Relaxed crystal structures

YBiSn2O7 (Imma), relaxed in r2SCANh:
{"group": "Imma", "cell": {"a": 7.376, "b": 7.431, "c": 10.494}, "sites": [["Y", "4a", 0, 0, 0], ["Bi", "4c", 0.25, 0.25, 0.25], ["Sn", "4b", 0, 0, 0.5], ["Sn", "4d", 0.25, 0.25, 0.75], ["O", "4e", 0, 0.25, 0.1161], ["O", "4e", 0, 0.25, 0.4175], ["O", "4e", 0, 0.25, 0.834], ["O", "16j", 0.2118, 0.0433, 0.6228]]}

Y4Bi4PdSn7O28 (P1), relaxed in r2SCANh:
{"group": "P1", "cell": {"a": 7.44, "b": 10.514, "c": 7.354, "alpha": 90.18, "beta": 90.05, "gamma": 90}, "sites": [["Y", "1a", 0, 0, 0], ["Y", "1a", 0.4972, 0.0079, -0.0051], ["Y", "1a", 0.4962, 0.5042, 0.4965], ["Y", "1a", 0.0012, 0.5124, 0.4908], ["Bi", "1a", 0.2439, 0.2335, 0.2746], ["Bi", "1a", 0.7366, 0.7726, 0.2688], ["Bi", "1a", 0.7433, 0.7366, 0.7706], ["Bi", "1a", 0.2381, 0.277, 0.7741], ["Sn", "1a", -0.0034, 0.0035, 0.5071], ["Sn", "1a", 0.4945, 0.0045, 0.507], ["Sn", "1a", 0.4945, 0.5074, 0.0085], ["Sn", "1a", -0.0031, 0.5086, 0.0084], ["Pd", "1a", 0.246, 0.7556, 0.2559], ["Sn", "1a", 0.7458, 0.2579, 0.2559], ["Sn", "1a", 0.7453, 0.2541, 0.756], ["Sn", "1a", 0.2459, 0.7561, 0.755], ["O", "1a", 0.2455, 0.0839, 0.4924], ["O", "1a", 0.7453, 0.9261, 0.4875], ["O", "1a", 0.7456, 0.588, 0.9958], ["O", "1a", 0.2454, 0.4289, 0.993], ["O", "1a", 0.2447, 0.1193, 0.0222], ["O", "1a", 0.7442, 0.8917, 0.0199], ["O", "1a", 0.7448, 0.6192, 0.5197], ["O", "1a", 0.244, 0.3923, 0.5234], ["O", "1a", 0.2453, 0.6717, 0.5015], ["O", "1a", 0.7438, 0.3384, 0.5078], ["O", "1a", 0.7434, 0.1728, 0.0081], ["O", "1a", 0.2452, 0.8383, 0.0106], ["O", "1a", 0.0372, 0.63, 0.7933], ["O", "1a", 0.9552, 0.3792, 0.802], ["O", "1a", 0.5382, 0.3816, 0.7989], ["O", "1a", 0.4549, 0.6309, 0.795], ["O", "1a", 0.5359, 0.1305, 0.2965], ["O", "1a", 0.4513, 0.8779, 0.2945], ["O", "1a", 0.0421, 0.8793, 0.2929], ["O", "1a", 0.9553, 0.1309, 0.2972], ["O", "1a", 0.0488, 0.6301, 0.2199], ["O", "1a", 0.9463, 0.3905, 0.2203], ["O", "1a", 0.5445, 0.3898, 0.2205], ["O", "1a", 0.4453, 0.6305, 0.2204], ["O", "1a", 0.5448, 0.1235, 0.7184], ["O", "1a", 0.4477, 0.8851, 0.719], ["O", "1a", 0.044, 0.8852, 0.72], ["O", "1a", 0.9488, 0.1249, 0.7179]]}

Y4Bi4AuInSn6O28 (P1), relaxed in r2SCANh:
{"group": "P1", "cell": {"a": 7.45, "b": 10.541, "c": 7.391, "alpha": 90.03, "beta": 89.98, "gamma": 89.95}, "sites": [["Y", "1a", 0, 0, 0], ["Y", "1a", 0.5056, -0.0036, -0.0019], ["Y", "1a", 0.5028, 0.4929, 0.5051], ["Y", "1a", -0.0025, 0.4884, 0.505], ["Bi", "1a", 0.2681, 0.2266, 0.2759], ["Bi", "1a", 0.7537, 0.7594, 0.2726], ["Bi", "1a", 0.7441, 0.7228, 0.7769], ["Bi", "1a", 0.2605, 0.2674, 0.779], ["Sn", "1a", 0.004, -0.0049, 0.5124], ["Sn", "1a", 0.5025, -0.0067, 0.5145], ["In", "1a", 0.5026, 0.4944, 0.0146], ["Sn", "1a", 0.0044, 0.4959, 0.0102], ["Au", "1a", 0.2554, 0.7442, 0.2642], ["Sn", "1a", 0.7531, 0.2461, 0.2612], ["Sn", "1a", 0.7516, 0.2439, 0.7595], ["Sn", "1a", 0.2543, 0.7457, 0.761], ["O", "1a", 0.2538, 0.0716, 0.4948], ["O", "1a", 0.7533, 0.9151, 0.4896], ["O", "1a", 0.7596, 0.5839, 1.0039], ["O", "1a", 0.2464, 0.4088, 1.0003], ["O", "1a", 0.256, 0.1081, 0.0269], ["O", "1a", 0.7532, 0.8823, 0.0293], ["O", "1a", 0.7537, 0.6068, 0.5267], ["O", "1a", 0.2513, 0.3817, 0.5274], ["O", "1a", 0.2504, 0.6625, 0.5065], ["O", "1a", 0.7601, 0.3259, 0.5116], ["O", "1a", 0.7496, 0.1636, 0.0119], ["O", "1a", 0.2591, 0.8257, 0.0189], ["O", "1a", 0.0534, 0.6175, 0.7987], ["O", "1a", 0.9531, 0.3734, 0.8007], ["O", "1a", 0.5374, 0.3658, 0.791], ["O", "1a", 0.467, 0.623, 0.7898], ["O", "1a", 0.5436, 0.117, 0.3017], ["O", "1a", 0.4572, 0.8667, 0.3023], ["O", "1a", 0.0498, 0.8662, 0.2991], ["O", "1a", 0.9575, 0.1165, 0.2987], ["O", "1a", 0.061, 0.6178, 0.2259], ["O", "1a", 0.9439, 0.384, 0.2243], ["O", "1a", 0.5405, 0.37, 0.2373], ["O", "1a", 0.4563, 0.6228, 0.2356], ["O", "1a", 0.5516, 0.1123, 0.7235], ["O", "1a", 0.456, 0.8753, 0.7269], ["O", "1a", 0.0591, 0.8782, 0.726], ["O", "1a", 0.9491, 0.1116, 0.7244]]}

Y4Bi4AuRhSn6O28 (P1), relaxed in r2SCANh:
{"group": "P1", "cell": {"a": 7.414, "b": 10.492, "c": 7.356, "alpha": 90.14, "beta": 90.01, "gamma": 89.7}, "sites": [["Y", "1a", 0, 0, 0], ["Y", "1a", 0.5056, -0.0031, 0.0032], ["Y", "1a", 0.5037, 0.4933, 0.4988], ["Y", "1a", -0.0012, 0.4894, 0.5106], ["Bi", "1a", 0.2636, 0.2303, 0.2765], ["Bi", "1a", 0.7575, 0.7576, 0.2736], ["Bi", "1a", 0.7389, 0.7222, 0.7816], ["Bi", "1a", 0.2679, 0.2684, 0.784], ["Sn", "1a", 0.0035, -0.0041, 0.5134], ["Sn", "1a", 0.5018, -0.0061, 0.5158], ["Rh", "1a", 0.499, 0.4976, 0.0153], ["Sn", "1a", 0.0034, 0.4963, 0.0135], ["Au", "1a", 0.2579, 0.7422, 0.2621], ["Sn", "1a", 0.7502, 0.2482, 0.2605], ["Sn", "1a", 0.7509, 0.2465, 0.7637], ["Sn", "1a", 0.254, 0.7439, 0.7632], ["O", "1a", 0.2532, 0.0724, 0.4966], ["O", "1a", 0.7528, 0.9161, 0.4918], ["O", "1a", 0.7506, 0.5793, 1.0078], ["O", "1a", 0.2548, 0.4155, 1.0058], ["O", "1a", 0.2548, 0.1093, 0.0267], ["O", "1a", 0.754, 0.8813, 0.0282], ["O", "1a", 0.7526, 0.6077, 0.5257], ["O", "1a", 0.2543, 0.3812, 0.5283], ["O", "1a", 0.2593, 0.6596, 0.5068], ["O", "1a", 0.7488, 0.3294, 0.5137], ["O", "1a", 0.7496, 0.1622, 0.0131], ["O", "1a", 0.2568, 0.8267, 0.0193], ["O", "1a", 0.0488, 0.618, 0.8001], ["O", "1a", 0.9577, 0.3728, 0.8029], ["O", "1a", 0.5399, 0.3722, 0.8073], ["O", "1a", 0.4649, 0.6183, 0.8004], ["O", "1a", 0.5423, 0.1185, 0.3024], ["O", "1a", 0.4593, 0.8653, 0.3012], ["O", "1a", 0.0502, 0.8667, 0.3009], ["O", "1a", 0.9561, 0.1185, 0.3007], ["O", "1a", 0.0577, 0.6188, 0.228], ["O", "1a", 0.9489, 0.3818, 0.228], ["O", "1a", 0.5377, 0.3737, 0.2269], ["O", "1a", 0.4626, 0.6179, 0.2262], ["O", "1a", 0.546, 0.1171, 0.7251], ["O", "1a", 0.4591, 0.8728, 0.7281], ["O", "1a", 0.061, 0.8785, 0.7265], ["O", "1a", 0.9463, 0.1125, 0.7251]]}

Y4Bi4Sn6RuWO28 (P1), relaxed in r2SCANh:
{"group": "P1", "cell": {"a": 7.427, "b": 10.523, "c": 7.393, "alpha": 90.08, "beta": 90.06, "gamma": 89.16}, "sites": [["Y", "1a", 0, 0, 0], ["Y", "1a", 0.5117, 0.008, -0.0001], ["Y", "1a", 0.5005, 0.4868, 0.5285], ["Y", "1a", -0.0169, 0.485, 0.5106], ["Bi", "1a", 0.2682, 0.2408, 0.2716], ["Bi", "1a", 0.7769, 0.7636, 0.2798], ["Bi", "1a", 0.7302, 0.7225, 0.7849], ["Bi", "1a", 0.2494, 0.2658, 0.7822], ["Sn", "1a", -0.0038, -0.0009, 0.5171], ["Sn", "1a", 0.4921, -0.006, 0.5204], ["Ru", "1a", 0.4913, 0.4937, 0.0136], ["Sn", "1a", -0.0054, 0.4968, 0.0154], ["W", "1a", 0.2573, 0.7396, 0.2647], ["Sn", "1a", 0.7424, 0.2478, 0.2643], ["Sn", "1a", 0.7433, 0.2473, 0.7658], ["Sn", "1a", 0.2466, 0.7454, 0.7679], ["O", "1a", 0.245, 0.0742, 0.5041], ["O", "1a", 0.7446, 0.9176, 0.4969], ["O", "1a", 0.7454, 0.5819, 0.0049], ["O", "1a", 0.2417, 0.4053, 0.0106], ["O", "1a", 0.2524, 0.1103, 0.0243], ["O", "1a", 0.7531, 0.8852, 0.0367], ["O", "1a", 0.7427, 0.609, 0.5265], ["O", "1a", 0.2435, 0.3857, 0.527], ["O", "1a", 0.2586, 0.6729, 0.5056], ["O", "1a", 0.7481, 0.33, 0.5164], ["O", "1a", 0.7364, 0.166, 0.0149], ["O", "1a", 0.226, 0.8188, 0.0285], ["O", "1a", 0.0472, 0.6157, 0.7993], ["O", "1a", 0.9481, 0.3733, 0.8035], ["O", "1a", 0.5285, 0.3695, 0.7958], ["O", "1a", 0.4606, 0.6198, 0.7939], ["O", "1a", 0.5348, 0.117, 0.3045], ["O", "1a", 0.434, 0.8629, 0.3187], ["O", "1a", 0.0429, 0.8596, 0.3196], ["O", "1a", 0.9424, 0.1143, 0.3007], ["O", "1a", 0.047, 0.6225, 0.2282], ["O", "1a", 0.9363, 0.382, 0.2282], ["O", "1a", 0.5227, 0.3702, 0.2414], ["O", "1a", 0.4111, 0.6215, 0.1846], ["O", "1a", 0.545, 0.1158, 0.7262], ["O", "1a", 0.4504, 0.876, 0.7404], ["O", "1a", 0.0536, 0.8804, 0.7287], ["O", "1a", 0.9417, 0.1146, 0.7317]]}

Y4Bi4AuRhSn6O28 (P2), relaxed in r2SCANh:
{"group": "P2", "cell": {"a": 7.394, "b": 7.369, "c": 10.49, "beta": 90.19}, "sites": [["Y", "1a", 0, 0, 0], ["Y", "1b", 0, 0.4922, 0.5], ["Y", "1c", 0.5, 0.9873, 0], ["Y", "1d", 0.5, 0.4982, 0.5], ["Bi", "2e", 0.2545, 0.77, 0.2659], ["Bi", "2e", 0.2665, 0.2727, 0.2296], ["Au", "1a", 0, 0.5071, 0], ["Rh", "1c", 0.5, 0.5092, 0], ["Sn", "1b", 0, 0.0063, 0.5], ["Sn", "1d", 0.5, 0.0084, 0.5], ["Sn", "2e", 0.2516, 0.2572, 0.7517], ["Sn", "2e", 0.2527, 0.7527, 0.7526], ["O", "2e", 0.0426, 0.2999, 0.8814], ["O", "2e", 0.0442, 0.796, 0.6266], ["O", "2e", 0.0447, 0.7147, 0.8831], ["O", "2e", 0.053, 0.2181, 0.6199], ["O", "2e", 0.2433, 0.0061, 0.8362], ["O", "2e", 0.2503, 0.0195, 0.1152], ["O", "2e", 0.25, 0.9938, 0.4211], ["O", "2e", 0.2511, 0.5021, 0.0786], ["O", "2e", 0.2509, 0.5193, 0.3858], ["O", "2e", 0.253, 0.5058, 0.6676], ["O", "2e", 0.4585, 0.2182, 0.6236], ["O", "2e", 0.4592, 0.7975, 0.6253], ["O", "2e", 0.4619, 0.7209, 0.8787], ["O", "2e", 0.4647, 0.2965, 0.8764]]}
